Relaxed structures: Fm-3m NaBr(100) on Fm-3m CsF(100)

1 cell of NaBr(100) on 1 of CsF(100), with [01-1] along [011]; the film is strained by +1.0% and +1.0% in the plane and −0.2% along its normal. The learned potential PET-MAD placed the film on the substrate, for up to three pairs of terminations. DFT then relaxed up to 6 Å on each side of the interface, with the rest of the substrate held and the rest of the film rigid, and the same atoms of each slab alone.

The interface (7 Br, 7 Cs, 7 F and 7 Na atoms), relaxed in r2SCAN+rVV10:
28
Lattice="4.2077 0 0 0 4.2077 0 0 0 51.84" pbc="T T F"
Cs 4.205 0.002 6.524
F 2.099 2.104 6.635
F 4.207 0.008 9.468
Cs 2.111 2.112 9.538
Cs 0 0 12.526
F 2.104 2.104 12.526
F 0 0 15.502
Cs 2.104 2.104 15.502
Cs 0 0 18.477
F 2.104 2.104 18.477
F 0.001 4.201 21.394
Cs 2.104 2.098 21.517
Cs 4.203 4.193 24.392
F 2.099 2.09 24.756
Na 2.099 2.092 27.402
Br 4.205 4.195 27.699
Br 2.101 2.092 30.506
Na 4.205 4.196 30.601
Na 2.102 2.091 33.489
Br 4.206 4.195 33.489
Br 2.102 2.091 36.429
Na 4.206 4.195 36.429
Na 2.102 2.091 39.369
Br 4.206 4.195 39.369
Br 2.101 2.087 42.293
Na 0.007 4.197 42.33
Na 2.105 2.088 45.183
Br 4.207 4.189 45.308

The strained slab of Fm-3m NaBr(100) alone (7 Br and 7 Na atoms), relaxed in r2SCAN+rVV10:
14
Lattice="4.2077 0 0 0 4.2077 0 0 0 32" pbc="T T F"
Br 0.001 4.193 7.12
Na 2.106 2.09 7.244
Br 2.102 2.091 10.137
Na 4.206 4.194 10.102
Na 2.102 2.094 13.06
Br 4.206 4.197 13.06
Br 2.102 2.094 16.001
Na 4.206 4.197 16.001
Na 2.102 2.094 18.941
Br 4.206 4.197 18.941
Br 2.101 2.09 21.865
Na 0.007 4.2 21.901
Na 2.105 2.09 24.755
Br 4.207 4.192 24.88
